Relaxed structures: Pnma CaTiO3(010) on Pnma CaMnO3(010)

1 cell of CaTiO3(010) on 1 of CaMnO3(010), with [001] along [001]; the film is strained by −2.2% and −3.0% in the plane and +2.0% along its normal. The learned potential PET-MAD placed the film on the substrate, for up to three pairs of terminations. DFT then relaxed up to 6 Å on each side of the interface, with the rest of the substrate held and the rest of the film rigid, and the same atoms of each slab alone.

The interface (22 Ca, 12 Mn, 66 O and 10 Ti atoms), relaxed in r2SCAN+rVV10:
110
Lattice="5.2433 0 0 0 5.2808 0 0 0 53.76" pbc="T T F"
O 0.234 0.057 6.885
O 2.389 2.697 6.885
Ca 0.059 2.459 7.045
Ca 2.569 5.099 7.044
O 3.724 1.114 8.545
O 4.141 3.755 8.544
Mn 2.629 2.638 8.732
Mn 5.237 5.278 8.732
O 1.101 1.531 8.996
O 1.521 4.171 8.994
Ca 2.594 0.191 10.629
O 2.957 2.578 10.623
Ca 0.028 2.832 10.63
O 4.908 5.217 10.622
O 1.099 1.53 12.221
O 1.523 4.17 12.221
Mn 0 0 12.483
Mn 2.622 2.64 12.483
O 3.72 1.11 12.745
O 4.145 3.751 12.745
O 0.352 0.052 14.335
Ca 5.205 2.431 14.335
O 2.27 2.692 14.335
Ca 2.66 5.072 14.335
O 3.72 1.11 15.926
O 4.145 3.751 15.926
Mn 0 0 16.188
Mn 2.622 2.64 16.188
O 1.099 1.53 16.45
O 1.523 4.17 16.45
Ca 2.583 0.209 18.04
O 2.974 2.588 18.04
Ca 0.039 2.849 18.04
O 4.891 5.229 18.04
O 1.099 1.53 19.631
O 1.523 4.17 19.631
Mn 0 0 19.893
Mn 2.622 2.64 19.893
O 3.72 1.11 20.154
O 4.145 3.751 20.154
O 0.352 0.052 21.745
Ca 5.205 2.431 21.745
O 2.27 2.692 21.745
Ca 2.66 5.072 21.745
O 3.725 1.103 23.335
O 4.139 3.744 23.335
Mn 2.622 2.628 23.598
Mn 5.242 5.268 23.598
O 1.105 1.509 23.863
O 1.516 4.149 23.863
Ca 2.584 0.184 25.445
O 2.975 2.567 25.449
Ca 0.036 2.825 25.444
O 4.888 5.207 25.449
O 1.103 1.509 27.038
O 1.517 4.149 27.039
Mn 2.615 2.622 27.303
Mn 0.004 5.263 27.304
O 3.729 1.105 27.582
O 4.132 3.746 27.582
Ca 5.21 2.417 29.137
Ca 2.65 5.058 29.137
O 0.339 0.037 29.154
O 2.279 2.677 29.154
O 3.654 1.001 30.841
O 4.206 3.642 30.841
Ti 2.63 2.609 31.099
Ti 5.229 5.25 31.1
O 1.046 1.536 31.369
O 1.57 4.176 31.369
Ca 2.578 0.166 33.025
O 2.985 2.519 33.032
Ca 0.039 2.807 33.025
O 4.875 5.16 33.032
O 1.057 1.527 34.676
O 1.555 4.165 34.674
Ti 2.621 2.603 34.966
Ti 5.241 5.243 34.968
O 3.678 1.034 35.259
O 4.178 3.676 35.261
O 0.37 0.055 36.911
Ca 5.199 2.4 36.911
O 2.246 2.695 36.911
Ca 2.659 5.041 36.911
O 3.682 1.037 38.56
O 4.18 3.677 38.562
Ti 2.617 2.601 38.852
Ti 5.239 5.24 38.854
O 1.06 1.526 39.149
O 1.558 4.167 39.147
Ca 2.579 0.162 40.797
O 2.992 2.508 40.797
Ca 0.039 2.803 40.797
O 4.868 5.147 40.797
O 1.067 1.507 42.416
O 1.549 4.147 42.414
Ti 2.625 2.616 42.701
Ti 5.236 5.255 42.704
O 3.677 1.019 43.027
O 4.184 3.659 43.027
O 2.215 2.675 44.65
O 0.405 0.034 44.65
Ca 5.147 2.419 44.761
Ca 2.715 5.06 44.763
O 3.769 1.157 46.322
O 4.099 3.796 46.322
Ti 2.522 2.537 46.484
Ti 0.096 5.177 46.486
O 1.073 1.526 46.876
O 1.552 4.168 46.874

The strained slab of Pnma CaTiO3(010) alone (10 Ca, 30 O and 10 Ti atoms), relaxed in r2SCAN+rVV10:
50
Lattice="5.2433 0 0 0 5.2808 0 0 0 32" pbc="T T F"
O 0.253 0.056 7.124
O 2.365 2.696 7.123
Ca 0.075 2.413 7.293
Ca 2.545 5.053 7.294
O 3.627 0.985 8.856
O 4.234 3.626 8.855
Ti 2.632 2.589 9.039
Ti 5.232 5.23 9.04
O 1.011 1.587 9.295
O 1.606 4.227 9.295
Ca 2.594 0.161 11.038
O 2.963 2.526 11.019
Ca 0.025 2.803 11.038
O 4.898 5.166 11.019
O 1.058 1.528 12.663
O 1.556 4.166 12.661
Ti 2.622 2.604 12.953
Ti 5.241 5.245 12.955
O 3.679 1.035 13.246
O 4.179 3.677 13.248
O 0.37 0.057 14.898
Ca 5.199 2.402 14.898
O 2.247 2.696 14.898
Ca 2.66 5.042 14.898
O 3.683 1.038 16.547
O 4.181 3.678 16.549
Ti 2.618 2.603 16.839
Ti 5.24 5.242 16.841
O 1.061 1.527 17.136
O 1.559 4.169 17.134
Ca 2.58 0.163 18.784
O 2.992 2.509 18.784
Ca 0.04 2.804 18.784
O 4.869 5.148 18.784
O 1.068 1.508 20.402
O 1.55 4.148 20.401
Ti 2.626 2.617 20.688
Ti 5.237 5.256 20.691
O 3.678 1.02 21.014
O 4.184 3.661 21.014
O 0.405 0.035 22.637
O 2.216 2.676 22.637
Ca 5.148 2.42 22.748
Ca 2.716 5.061 22.75
O 3.769 1.159 24.309
O 4.099 3.798 24.309
Ti 2.523 2.539 24.471
Ti 0.097 5.178 24.473
O 1.074 1.527 24.863
O 1.553 4.17 24.861

The interface (22 Ca, 12 Mn, 66 O and 10 Ti atoms), relaxed in r2SCAN+rVV10:
110
Lattice="5.2433 0 0 0 5.2808 0 0 0 53.76" pbc="T T F"
O 0.865 1.437 6.768
O 1.759 4.077 6.769
Mn 2.286 2.449 7.271
Mn 0.339 5.09 7.271
O 3.571 1.337 7.4
O 4.296 3.978 7.402
Ca 5.009 2.422 8.958
Ca 2.858 5.061 8.958
O 0.52 0.163 9.077
O 2.102 2.802 9.076
O 3.749 1.175 10.604
O 4.117 3.815 10.603
Mn 0.047 0.015 10.927
Mn 2.575 2.656 10.927
O 1.127 1.508 11.248
O 1.495 4.148 11.248
Ca 2.583 0.209 12.781
O 2.974 2.588 12.781
Ca 0.039 2.849 12.781
O 4.891 5.229 12.781
O 1.099 1.53 14.371
O 1.523 4.17 14.371
Mn 0 0 14.633
Mn 2.622 2.64 14.633
O 3.72 1.11 14.895
O 4.145 3.751 14.895
O 0.352 0.052 16.486
Ca 5.205 2.431 16.486
O 2.27 2.692 16.486
Ca 2.66 5.072 16.486
O 3.72 1.11 18.076
O 4.145 3.751 18.076
Mn 0 0 18.338
Mn 2.622 2.64 18.338
O 1.099 1.53 18.6
O 1.523 4.17 18.6
Ca 2.583 0.209 20.19
O 2.974 2.588 20.19
Ca 0.039 2.849 20.19
O 4.891 5.229 20.19
O 1.099 1.53 21.781
O 1.523 4.17 21.781
Mn 0 0 22.043
Mn 2.622 2.64 22.043
O 3.72 1.11 22.305
O 4.145 3.751 22.305
O 0.352 0.056 23.892
Ca 5.207 2.435 23.89
O 2.269 2.696 23.892
Ca 2.657 5.076 23.891
O 3.725 1.11 25.483
O 4.14 3.751 25.482
Mn 2.627 2.637 25.748
Mn 5.237 5.277 25.748
O 1.108 1.514 26.023
O 1.513 4.155 26.023
Ca 2.59 0.201 27.581
O 2.96 2.581 27.596
Ca 0.03 2.841 27.581
O 4.903 5.222 27.596
O 1.033 1.615 29.287
O 1.587 4.256 29.287
Ti 0.009 0.009 29.544
Ti 2.611 2.649 29.544
O 3.666 1.077 29.806
O 4.197 3.717 29.806
O 0.355 0.097 31.476
Ca 5.207 2.452 31.468
O 2.265 2.737 31.476
Ca 2.655 5.093 31.468
O 3.665 1.069 33.133
O 4.198 3.71 33.133
Ti 5.237 0.018 33.417
Ti 2.624 2.659 33.417
O 1.048 1.594 33.698
O 1.572 4.235 33.698
Ca 2.58 0.225 35.35
O 2.993 2.571 35.35
Ca 0.04 2.866 35.35
O 4.869 5.21 35.35
O 1.059 1.59 37.001
O 1.557 4.228 36.998
Ti 5.242 0.025 37.292
Ti 2.622 2.666 37.291
O 3.68 1.097 37.584
O 4.18 3.739 37.586
O 0.371 0.118 39.236
Ca 5.2 2.463 39.236
O 2.247 2.758 39.236
Ca 2.66 5.104 39.236
O 3.683 1.1 40.885
O 4.181 3.74 40.887
Ti 5.241 0.022 41.179
Ti 2.619 2.664 41.177
O 1.061 1.589 41.474
O 1.56 4.23 41.472
Ca 2.6 0.22 43.093
O 2.966 2.585 43.102
Ca 0.023 2.862 43.094
O 4.898 5.225 43.102
O 1.016 1.645 44.83
O 1.603 4.285 44.829
Ti 5.235 0.015 45.089
Ti 2.634 2.654 45.087
O 3.632 1.054 45.272
O 4.229 3.696 45.274
Ca 0.082 2.482 46.832
Ca 2.545 5.117 46.833
O 0.257 0.122 46.997
O 2.365 2.764 46.997

The strained slab of Pnma CaTiO3(010) alone (10 Ca, 30 O and 10 Ti atoms), relaxed in r2SCAN+rVV10:
50
Lattice="5.2433 0 0 0 5.2808 0 0 0 32" pbc="T T F"
O 1.073 1.583 7.125
O 1.55 4.224 7.127
Ti 2.522 2.592 7.516
Ti 0.099 5.232 7.517
O 3.771 1.214 7.691
O 4.094 3.854 7.691
Ca 5.145 2.47 9.236
Ca 2.719 5.111 9.235
O 0.412 0.086 9.353
O 2.209 2.726 9.353
O 3.679 1.072 10.977
O 4.186 3.712 10.976
Ti 5.238 0.033 11.3
Ti 2.623 2.674 11.299
O 1.068 1.564 11.601
O 1.553 4.205 11.601
Ca 2.58 0.22 13.216
O 2.993 2.566 13.216
Ca 0.04 2.86 13.216
O 4.87 5.205 13.216
O 1.059 1.585 14.867
O 1.557 4.223 14.865
Ti 5.242 0.02 15.159
Ti 2.622 2.661 15.158
O 3.68 1.092 15.45
O 4.18 3.734 15.453
O 0.371 0.113 17.102
Ca 5.2 2.458 17.102
O 2.247 2.753 17.102
Ca 2.661 5.099 17.102
O 3.683 1.094 18.752
O 4.181 3.735 18.753
Ti 5.241 0.017 19.046
Ti 2.619 2.659 19.044
O 1.061 1.584 19.341
O 1.56 4.225 19.338
Ca 2.6 0.215 20.96
O 2.966 2.58 20.969
Ca 0.023 2.857 20.961
O 4.898 5.22 20.968
O 1.016 1.64 22.697
O 1.603 4.28 22.696
Ti 5.235 0.01 22.955
Ti 2.634 2.649 22.953
O 3.632 1.049 23.139
O 4.229 3.691 23.141
Ca 0.082 2.476 24.699
Ca 2.545 5.112 24.7
O 0.257 0.117 24.864
O 2.365 2.759 24.864

The interface (22 Ca, 12 Mn, 66 O and 10 Ti atoms), relaxed in r2SCAN+rVV10:
110
Lattice="5.2433 0 0 0 5.2808 0 0 0 53.76" pbc="T T F"
O 0.234 0.057 6.879
O 2.389 2.697 6.879
Ca 0.059 2.459 7.039
Ca 2.569 5.099 7.038
O 3.724 1.114 8.539
O 4.141 3.755 8.537
Mn 2.629 2.638 8.726
Mn 5.237 5.278 8.725
O 1.101 1.531 8.989
O 1.521 4.171 8.988
Ca 2.594 0.191 10.623
O 2.957 2.578 10.616
Ca 0.028 2.832 10.623
O 4.908 5.217 10.616
O 1.099 1.53 12.215
O 1.523 4.17 12.215
Mn 0 0 12.477
Mn 2.622 2.64 12.477
O 3.72 1.11 12.738
O 4.145 3.751 12.738
O 0.352 0.052 14.329
Ca 5.205 2.431 14.329
O 2.27 2.692 14.329
Ca 2.66 5.072 14.329
O 3.72 1.11 15.92
O 4.145 3.751 15.92
Mn 0 0 16.181
Mn 2.622 2.64 16.181
O 1.099 1.53 16.443
O 1.523 4.17 16.443
Ca 2.583 0.209 18.034
O 2.974 2.588 18.034
Ca 0.039 2.849 18.034
O 4.891 5.229 18.034
O 1.099 1.53 19.624
O 1.523 4.17 19.624
Mn 0 0 19.886
Mn 2.622 2.64 19.886
O 3.72 1.11 20.148
O 4.145 3.751 20.148
O 0.352 0.052 21.738
Ca 5.205 2.431 21.738
O 2.27 2.692 21.738
Ca 2.66 5.072 21.738
O 3.734 1.112 23.322
O 4.131 3.752 23.321
Mn 2.623 2.63 23.595
Mn 5.241 5.27 23.595
O 1.109 1.508 23.84
O 1.512 4.148 23.84
Ca 2.602 0.199 25.393
Ca 0.019 2.839 25.393
O 3.019 2.551 25.459
O 4.845 5.191 25.459
O 1.104 1.453 26.809
O 1.517 4.094 26.809
Mn 2.498 2.589 27.292
Mn 0.122 5.229 27.293
O 3.505 0.94 27.667
O 4.359 3.581 27.667
O 1.749 2.556 29.036
O 0.871 5.197 29.036
Ti 2.665 0.686 29.434
Ti 5.199 3.326 29.434
O 4.161 1.956 29.938
O 3.702 4.597 29.938
O 2.182 0.901 31.343
O 0.438 3.542 31.343
Ca 5.186 0.546 31.39
Ca 2.678 3.187 31.39
O 4.176 1.875 33
O 3.687 4.516 33
Ti 2.611 0.781 33.285
Ti 0.01 3.421 33.286
O 1.564 2.37 33.593
O 1.056 5.01 33.593
O 2.994 0.711 35.225
Ca 0.041 1.005 35.226
O 4.87 3.35 35.226
Ca 2.581 3.645 35.225
O 1.557 2.368 36.874
O 1.059 5.011 36.876
Ti 2.623 0.806 37.167
Ti 5.243 3.446 37.168
O 4.18 1.879 37.462
O 3.68 4.518 37.459
Ca 5.201 0.603 39.111
O 2.248 0.898 39.111
Ca 2.661 3.244 39.111
O 0.372 3.539 39.111
O 4.182 1.88 40.763
O 3.684 4.52 40.761
Ti 2.62 0.804 41.053
Ti 5.242 3.443 41.055
O 1.56 2.37 41.348
O 1.062 5.01 41.35
O 2.966 0.725 42.978
Ca 0.024 1.002 42.97
O 4.898 3.365 42.978
Ca 2.6 3.641 42.969
O 1.603 2.425 44.705
O 1.016 5.066 44.706
Ti 2.634 0.794 44.963
Ti 5.236 3.436 44.965
O 3.632 4.474 45.148
O 4.229 1.836 45.15
Ca 0.083 0.621 46.708
Ca 2.546 3.257 46.709
O 2.365 0.904 46.873
O 0.257 3.543 46.873
